Relaxed structures: amorphous N55Si45 at 3.076 g/cm³

A learned potential made each cell by melting and quenching, and DFT then relaxed it at 0 K.

A cell of the glass, at a fixed density (N54Si44), relaxed in r2SCAN+rVV10:
98
Lattice="10.2453 0 0 0 10.2453 0 0 0 10.2453" pbc="T T T"
N 0.048 4.704 0.083
N 0.902 2.13 0.21
N 2.236 6.568 0.273
Si 8.039 7.165 0.304
N 7.028 8.558 0.339
Si 0.532 6.309 0.439
Si 2.132 0.814 0.482
Si 3.677 3.807 0.495
Si 5.457 1.157 0.564
N 8.569 2.782 0.713
Si 5.364 8.291 0.675
Si 9.595 1.456 0.834
Si 1.304 3.724 0.942
N 4.714 9.899 0.931
N 1.167 9.668 0.951
N 6.489 4.637 1.325
Si 7.336 3.25 1.825
N 6.211 1.929 1.935
N 8.117 6.57 1.97
Si 2.343 6.962 2.024
N 5.404 7.208 2.01
N 0.673 6.639 2.138
N 2.661 0.92 2.154
Si 6.53 6.018 2.424
Si 3.833 9.907 2.403
N 10.004 1.269 2.497
Si 1.099 0.176 2.631
N 1.568 3.833 2.739
N 3.087 8.391 2.747
Si 3.392 4.233 2.77
N 3.337 5.93 2.971
Si 9.478 6.931 2.965
N 8.122 3.443 3.397
N 9.589 8.602 3.433
Si 6.167 1.235 3.486
N 5.137 10.138 3.474
Si 4.28 7.337 3.553
Si 9.007 1.974 3.726
N 7.806 0.78 4.008
N 6.399 5.526 4.149
N 9.344 5.901 4.381
Si 5.892 8.871 4.376
Si 8.202 9.326 4.372
N 1.287 10.214 4.366
Si 1.231 3.689 4.471
Si 7.973 4.816 4.557
N 5.514 2.138 4.802
Si 4.118 3.175 4.77
Si 0.38 8.832 4.835
N 2.461 2.536 5
N 10.057 2.49 5.079
N 4.017 7.002 5.318
Si 1.295 1.354 5.375
Si 5.293 5.872 5.624
N 1.217 7.528 5.569
N 1.289 4.804 5.828
Si 0.139 6.155 5.798
N 9.263 9.231 5.808
N 4.286 4.426 5.994
N 6.055 9.718 5.95
Si 6.055 1.224 6.184
N 8.13 4.448 6.281
Si 2.781 7.399 6.423
Si 8.86 2.899 6.665
N 6.438 6.702 6.716
N 7.6 1.753 6.914
Si 2.769 4.563 6.932
N 1.081 1.001 6.974
N 9.345 6.717 7.125
Si 6.265 8.495 7.22
N 3 8.903 7.248
Si 7.836 5.915 7.423
Si 9.291 8.487 7.354
N 5.177 1.96 7.508
N 2.838 6.144 7.7
Si 1.724 9.882 7.789
N 2.588 3.138 7.993
N 7.781 8.895 8.064
N 9.778 2.993 8.167
Si 1.134 2.205 8.336
Si 4.418 9.166 8.348
Si 6.677 2.142 8.352
N 0.397 9.008 8.351
Si 3.779 1.809 8.495
N 2.322 0.771 8.991
N 7.164 3.657 8.978
N 7.489 6.042 9.287
Si 3.499 6.401 9.326
N 4.42 7.812 9.549
Si 7.594 9.792 9.545
N 6.622 0.931 9.57
Si 8.952 3.748 9.567
N 4.518 5.009 9.733
Si 6.271 4.88 9.845
Si 0.03 9.088 10.04
N 9.097 0.082 10.18
N 4.225 2.223 10.161
N 9.657 7.514 10.199

A cell of the glass, at a fixed density (N56Si46), relaxed in r2SCAN+rVV10:
102
Lattice="10.3877 0 0 0 10.3877 0 0 0 10.3877" pbc="T T T"
Si 4.831 7.852 0.112
N 2.769 0.401 0.204
Si 9.828 8.288 0.198
Si 2.375 2.081 0.333
Si 7.331 2.125 0.279
N 7.622 5.177 0.373
N 3.836 3.06 0.46
N 8.874 2.769 0.637
Si 10.08 1.557 0.818
N 0.129 4.911 0.878
Si 6.193 5.922 0.91
N 6.251 7.631 1.137
N 3.462 8.1 1.129
N 4.968 0.091 1.228
Si 8.907 4.377 1.261
Si 3.379 9.783 1.541
N 1.157 2.222 1.587
N 9.087 7.525 1.684
N 6.569 2.243 1.847
N 2.997 5.28 1.839
Si 9.429 10.032 1.785
Si 4.071 3.952 1.904
Si 7.529 8.113 2.141
Si 1.296 5.201 2.168
Si 2.999 6.963 2.327
N 5.59 4.93 2.36
Si 5.311 1.221 2.486
N 7.819 9.797 2.491
N 1.303 6.872 2.641
Si 6.765 3.643 2.892
N 8.351 4.328 2.906
N 4.137 2.572 2.99
Si 10.234 7.681 2.995
N 0.084 9.433 3.097
N 3 9.77 3.196
Si 0.796 2.558 3.329
N 1.353 4.205 3.651
N 3.971 7.203 3.82
Si 1.427 10.096 3.876
N 5.761 0.4 4.013
Si 7.4 10.167 4.089
Si 9.208 3.502 4.235
Si 4.993 5.89 4.341
N 9.403 6.885 4.306
Si 7.66 7.315 4.295
N 1.424 1.368 4.455
N 6.253 3.148 4.479
Si 4.539 3 4.623
Si 3.403 8.68 4.573
N 3.925 4.636 4.897
N 8.332 0.827 5.085
N 6.518 6.224 5.133
N 7.467 8.814 5.128
N 1.805 8.983 5.135
Si 2.123 4.652 5.183
Si 7.576 2.404 5.309
Si 5.051 0.345 5.637
N 4.019 1.728 5.673
Si 9.94 6.077 5.728
N 9.51 4.394 5.754
N 1.378 6.068 5.877
Si 2.302 1.727 5.978
N 4.323 9.189 5.962
Si 9.503 0.392 6.319
N 2.009 3.397 6.421
Si 1.113 9.526 6.568
Si 7.229 9.276 6.768
N 6.252 0.299 6.882
Si 7.09 6.504 6.851
N 8.832 6.825 6.908
N 7.459 2.679 7.024
N 9.996 1.885 7.139
N 1.897 0.563 7.245
Si 9.093 3.369 7.175
Si 1.919 6.697 7.434
N 6.365 7.958 7.416
Si 4.69 8.376 7.517
N 3.734 6.874 7.584
N 0.918 8.14 7.586
N 8.734 9.625 7.603
N 6.453 5.399 7.969
Si 6.571 1.519 8.12
Si 2.304 3.888 8.102
Si 9.621 7.938 8.119
Si 0.784 1.425 8.349
N 4.006 4.141 8.317
Si 4.747 5.665 8.436
N 1.469 5.367 8.525
N 9.13 4.319 8.628
N 4.852 1.447 8.795
N 1.756 2.623 9.137
Si 7.469 4.591 9.112
N 4.644 9.022 9.193
Si 4.741 3.029 9.394
N 7.452 0.838 9.499
N 6.476 3.205 9.518
Si 10.382 5.336 9.48
N 9.724 6.884 9.487
Si 8.843 10.088 9.515
N 10.268 0.788 9.626
Si 4.408 0.22 9.874
N 4.959 6.165 10.07

A cell of the glass, at a fixed density (N54Si44), relaxed in r2SCAN+rVV10:
98
Lattice="10.2453 0 0 0 10.2453 0 0 0 10.2453" pbc="T T T"
Si 6.666 2.83 0.366
Si 4.251 4.096 0.428
N 10.056 4.337 0.373
N 8.157 6.843 0.896
Si 9.924 7.065 0.899
N 9.737 0.798 1.134
N 2.693 4.538 1.104
N 2.046 9.882 1.175
N 4.845 0.009 1.365
Si 8.352 1.736 1.499
N 5.366 3.277 1.57
N 10.127 8.472 1.932
Si 9.472 3.691 1.978
Si 0.505 10.001 1.955
Si 3.324 0.117 2.16
N 0.63 6.195 2.291
Si 7.658 6.198 2.492
N 7.382 0.886 2.608
Si 1.774 4.875 2.58
Si 5.96 10.216 2.623
N 3.214 1.795 2.685
N 0.775 3.399 2.667
N 6.049 6.053 2.81
Si 4.741 2.598 3.034
N 8.442 4.66 2.96
Si 10.23 7.483 3.317
Si 1.647 2.101 3.351
N 6.119 8.745 3.435
N 0.981 0.464 3.48
N 3.33 9.176 3.472
N 8.547 7.258 3.668
N 5.376 1.116 3.992
Si 7.256 1.154 4.304
Si 5.533 5.562 4.267
Si 4.633 8.368 4.274
N 4.721 3.877 4.36
Si 7.532 8.423 4.404
Si 1.936 9.572 4.431
Si 8.231 4.177 4.625
Si 2.979 4.219 4.709
N 0.888 8.139 4.655
N 8.204 10.003 4.793
N 2.027 2.795 4.885
N 4.307 6.75 4.853
N 7.37 2.685 5.013
N 6.896 5.109 5.476
Si 4.395 0.645 5.64
N 2.6 0.322 5.693
N 4.862 9.272 5.744
N 7.028 7.749 5.903
Si 5.975 3.267 6.037
Si 1.644 1.679 6.142
Si 0.398 7.54 6.229
Si 9.156 10.228 6.199
N 10.193 1.385 6.304
Si 9.912 4.57 6.294
N 3.085 4.897 6.283
N 9.471 6.265 6.373
Si 3.469 6.577 6.427
N 5.066 1.853 6.621
Si 7.712 6.369 6.591
Si 5.772 8.424 6.912
N 9.82 8.84 6.962
N 1.85 7.12 7.062
N 8.024 0.727 7.249
Si 1.854 4.169 7.265
Si 9.082 2.061 7.506
N 2.166 2.467 7.528
N 4.619 7.201 7.547
N 9.015 3.817 7.577
N 6.102 3.763 7.676
Si 7.058 9.924 8.178
N 7.246 6.391 8.311
Si 5.542 2.346 8.594
Si 9.774 8.783 8.704
N 1.751 4.952 8.807
Si 1.626 6.689 8.769
Si 6.422 4.971 8.857
N 6 0.658 9.039
Si 2.846 1.814 9.013
N 3.423 0.112 9.173
N 9.246 2.07 9.195
N 8.144 8.956 9.193
N 0.706 9.941 9.176
Si 4.456 7.07 9.294
N 4.071 2.863 9.414
Si 8.986 3.799 9.351
N 0.136 7.291 9.448
N 2.806 7.622 9.646
Si 7.303 7.548 9.742
N 4.962 5.451 9.76
Si 2.222 9.319 9.811
Si 0.233 1.201 9.927
N 5.617 8.22 9.884
Si 4.98 9.92 9.921
N 7.498 4.27 10.003
N 1.579 2.243 10.079
Si 1.467 3.966 10.244

A cell of the glass, at a fixed density (N56Si46), relaxed in r2SCAN+rVV10:
102
Lattice="10.3877 0 0 0 10.3877 0 0 0 10.3877" pbc="T T T"
N 8.146 8.641 0.239
Si 6.413 9.264 0.232
Si 6.066 2.021 0.293
N 8.624 3.597 0.327
N 0.669 8.975 0.728
N 2.192 6.408 0.981
N 9.434 1.121 1.095
N 3.581 3.698 1.097
Si 0.441 2.061 1.22
Si 7.934 6.97 1.189
Si 3.184 0.27 1.397
Si 9.51 9.619 1.45
Si 7.978 2.25 1.506
N 4.827 6.149 1.512
Si 9.298 4.383 1.623
N 9.359 6.106 1.621
Si 1.778 8.01 1.655
N 0.543 3.688 1.791
Si 3.321 5.304 1.777
N 5.929 9.078 1.832
N 1.675 1.114 1.915
Si 4.363 2.296 1.906
N 3.012 9.12 2.22
Si 5.479 7.4 2.446
N 8.256 3.565 2.716
N 7.453 1.091 2.809
N 7.119 7.071 2.77
Si 10.07 6.536 3.137
N 0.971 7.638 3.058
Si 6.452 10.132 3.102
Si 1.264 4.068 3.395
N 2.805 4.978 3.397
Si 1.282 1.01 3.609
N 4.535 2.524 3.687
N 4.411 7.351 3.738
N 4.914 10.17 3.783
Si 3.729 8.928 3.87
N 10.287 0.01 4.008
Si 8.596 0.595 4.076
N 0.107 5.146 4.051
N 1.033 2.584 4.226
N 9.234 7.53 4.231
Si 0.15 8.667 4.198
Si 7.624 7.891 4.275
N 7.556 9.596 4.347
Si 7.832 3.428 4.377
Si 4.175 1.066 4.533
Si 3.731 5.962 4.544
N 2.532 0.462 4.658
Si 5.544 3.398 4.844
N 8.797 2.069 5.041
N 5.193 5.087 5.036
N 8.124 4.898 5.382
Si 0.029 2.413 5.632
Si 9.865 5.179 5.677
N 6.663 7.445 5.662
N 2.756 6.74 5.758
Si 6.604 5.71 5.905
Si 1.189 7.632 5.922
Si 3.48 8.295 6.152
Si 2.034 0.226 6.347
N 5.41 2.79 6.548
N 0.311 3.866 6.536
N 0.582 1.122 6.626
Si 4.962 1.101 6.622
N 0 6.554 6.555
N 1.967 8.952 6.749
Si 6.326 8.612 7.003
N 6.361 0.073 7.135
N 3.384 0.784 7.334
N 4.631 8.467 7.425
N 6.403 5.238 7.613
Si 6.169 3.506 7.917
N 7.512 7.871 8.083
Si 10.303 1.009 8.23
N 7.628 2.585 8.245
Si 1.141 3.722 8.185
Si 10.3 6.313 8.235
N 8.873 0.034 8.45
Si 7.337 0.835 8.387
N 8.947 5.297 8.568
Si 7.455 6.16 8.631
N 10.302 2.656 8.835
N 1.267 5.374 8.786
N 10.219 7.956 8.802
Si 2.733 1.1 8.889
N 2.575 2.906 8.895
Si 8.719 8.741 8.932
N 1.208 0.235 8.998
Si 8.847 3.555 9.081
Si 3.99 8.866 9.075
N 2.523 7.99 9.258
N 5.364 3.085 9.409
N 3.983 5.516 9.427
Si 1.101 8.943 9.476
Si 2.45 6.303 9.657
Si 3.845 3.79 9.762
N 6.481 0.447 9.894
N 5.255 8.136 9.93
N 3.574 0.067 10.013
N 6.971 6.163 10.3
Si 5.251 6.423 10.287

A cell of the glass, at a fixed density (N54Si44), relaxed in r2SCAN+rVV10:
98
Lattice="10.2453 0 0 0 10.2453 0 0 0 10.2453" pbc="T T T"
N 3.154 5.735 0.012
N 5.292 7.301 0.032
N 0.182 5.118 0.088
Si 2.599 1.41 0.56
N 2.185 3.139 0.822
N 5.427 4.546 0.768
N 6.915 1.977 0.867
N 8.647 9.704 0.919
Si 8.452 1.263 1.207
N 2.439 8.238 1.388
Si 2.978 6.584 1.463
N 4.954 9.243 1.518
N 9.893 7.211 1.57
Si 5.724 7.669 1.628
Si 0.241 5.636 1.837
N 2.586 0.651 2.149
Si 8.719 8.443 2.124
N 1.908 5.474 2.311
N 7.279 7.443 2.323
Si 3.44 9.383 2.299
Si 2.456 3.804 2.445
Si 5.246 4.772 2.455
N 4.526 6.561 2.492
N 9.036 1.838 2.745
N 9.698 4.865 3.122
N 4.04 3.751 3.19
Si 7.887 0.47 3.406
N 6.587 4.963 3.53
N 1.445 2.901 3.641
Si 9.377 3.234 3.595
N 9.082 9.218 3.633
Si 2.048 1.212 3.66
Si 7.177 6.596 3.861
N 3.665 8.896 3.961
Si 4.409 7.34 4.112
N 3.546 1.344 4.509
Si 9.996 5.931 4.519
N 0.879 7.301 4.472
N 6.008 7.603 4.612
Si 0.196 8.937 4.607
N 1.075 0.217 4.676
Si 4.236 2.879 4.761
N 8.485 6.453 4.996
N 8.591 3.421 5.112
Si 6.928 4.134 5.076
N 5.918 2.72 5.182
N 3.716 6.212 5.189
Si 4.008 10.146 5.224
Si 6.861 1.202 5.333
Si 1.447 3.362 5.386
Si 2.077 6.537 5.53
N 0.921 5.078 5.621
N 5.676 10.177 5.693
N 3.091 3.549 5.932
Si 6.141 8.575 6.05
N 6.492 5.388 6.194
Si 1.325 0.165 6.423
N 8.279 1.08 6.421
Si 9.546 2.39 6.498
N 0.066 9.062 6.467
N 2.929 9.79 6.545
Si 4.934 6.042 6.591
N 7.671 8.386 6.74
Si 7.978 6.517 6.799
N 2.124 7.305 7.048
N 4.936 7.783 7.007
Si 8.7 9.744 7.021
Si 0.326 4.907 7.356
N 9.766 6.416 7.412
N 0.562 1.304 7.456
Si 3.408 8.411 7.479
Si 0.569 7.721 7.592
N 9.437 3.681 7.718
Si 3.285 3.877 7.674
N 4.3 5.249 7.94
Si 4.362 1.904 8.241
N 1.708 4.401 8.255
N 9.042 9.931 8.658
N 5.913 2.525 8.903
Si 7.241 5.968 8.98
Si 0.037 0.843 9.085
N 3.387 8.778 9.124
N 0.727 7.936 9.295
Si 9.263 3.648 9.461
N 6.308 9.795 9.479
Si 4.917 5.707 9.61
N 8.164 7.391 9.687
Si 7.938 9.14 9.691
N 7.86 4.484 9.835
N 1.424 0.324 9.999
Si 5.863 1.17 10.006
Si 1.927 4.559 9.959
Si 4.875 8.942 9.983
N 4.11 1.14 10.056
N 9.475 2.058 10.068
Si 9.779 6.993 10.103
Si 1.943 8.894 10.062
Si 6.525 3.469 10.217

A cell of the glass, at a fixed density (N56Si46), relaxed in r2SCAN+rVV10:
102
Lattice="10.3877 0 0 0 10.3877 0 0 0 10.3877" pbc="T T T"
N 9.725 1.911 0.075
Si 8.397 7.036 0.12
N 9.101 5.317 0.256
N 6.464 3.385 0.375
Si 3.034 3.844 0.514
N 1.257 6.621 0.648
N 5.864 0.716 0.802
N 1.31 3.899 0.918
Si 3.038 6.738 1.091
N 3.807 5.185 1.202
Si 1.688 0.21 1.339
Si 0.268 5.298 1.282
N 0.472 9.291 1.262
N 3.78 2.624 1.355
N 5.663 8.445 1.416
Si 5.471 2.286 1.484
Si 7.371 4.2 1.594
Si 9.491 1.619 1.742
N 8.314 7.808 1.701
Si 5.063 10.033 1.91
N 3.268 0.023 2.066
N 8.797 3.18 2.072
N 6.578 5.758 2.126
N 0.764 1.326 2.288
Si 9.435 9.037 2.291
Si 6.689 7.475 2.431
N 3.303 7.583 2.445
N 8.686 0.245 2.461
Si 4.995 5.024 2.498
Si 3.716 1.606 2.782
N 6.127 3.448 2.776
N 9.974 5.438 2.968
N 5.961 10.202 3.393
Si 9.308 3.876 3.576
Si 7.503 0.516 3.738
N 9.849 8.31 3.842
Si 1.085 1.612 3.912
Si 2.781 8.102 3.897
Si 7.214 2.913 4.133
N 6.174 7.719 4.13
N 2.731 2.069 4.173
Si 9.646 6.639 4.219
N 0.172 2.971 4.327
Si 3.905 5.353 4.507
Si 0.825 9.024 4.697
Si 5.436 9.247 4.674
N 2.798 6.606 4.915
N 3.747 9.275 4.88
N 0.577 0.318 5.002
N 8.17 6.151 5.109
Si 3.096 3.332 5.338
Si 6.545 6.607 5.387
N 5.36 5.349 5.47
N 0.155 6.283 5.71
N 6.768 3.095 5.82
Si 0.341 3.111 6.038
Si 7.794 10.058 5.976
Si 1.699 6.799 6.232
N 6.064 9.736 6.225
N 1.478 8.572 6.294
N 1.811 3.812 6.436
N 9.325 3.933 6.416
Si 9.146 5.627 6.423
Si 10.285 0.923 6.497
N 8.565 1.193 6.506
Si 5.53 4.026 6.515
Si 3.011 9.439 6.453
N 4.219 2.932 6.588
Si 8.122 2.795 6.752
N 8.711 8.926 6.819
N 6.374 7.157 7.066
N 3.864 8.325 7.414
Si 5.558 8.625 7.454
N 2.852 0.576 7.587
N 2.135 6.17 7.847
Si 3.867 2.057 8.036
N 8.561 5.72 8.034
Si 1.934 4.415 8.066
N 6.019 4.537 8.117
N 10.358 0.32 8.212
Si 6.868 6.076 8.274
Si 9.012 9.27 8.4
N 8.156 2.941 8.574
Si 2.931 7.576 8.639
N 5.497 1.75 8.705
Si 1.684 0.081 8.812
N 0.427 3.794 8.809
Si 9.242 4.482 9.036
Si 9.012 1.383 9.061
Si 6.411 3.181 9.107
N 3.019 3.421 9.079
N 5.672 9.185 9.081
N 7.928 0.124 9.175
N 1.791 8.789 9.249
Si 6.229 0.33 9.551
N 9.489 8.046 9.578
N 6.815 6.821 9.819
N 3.883 7.252 10.003
N 1.79 1.099 10.177
Si 0.869 2.665 10.157
Si 5.466 7.893 10.216
Si 0.657 8.14 10.378
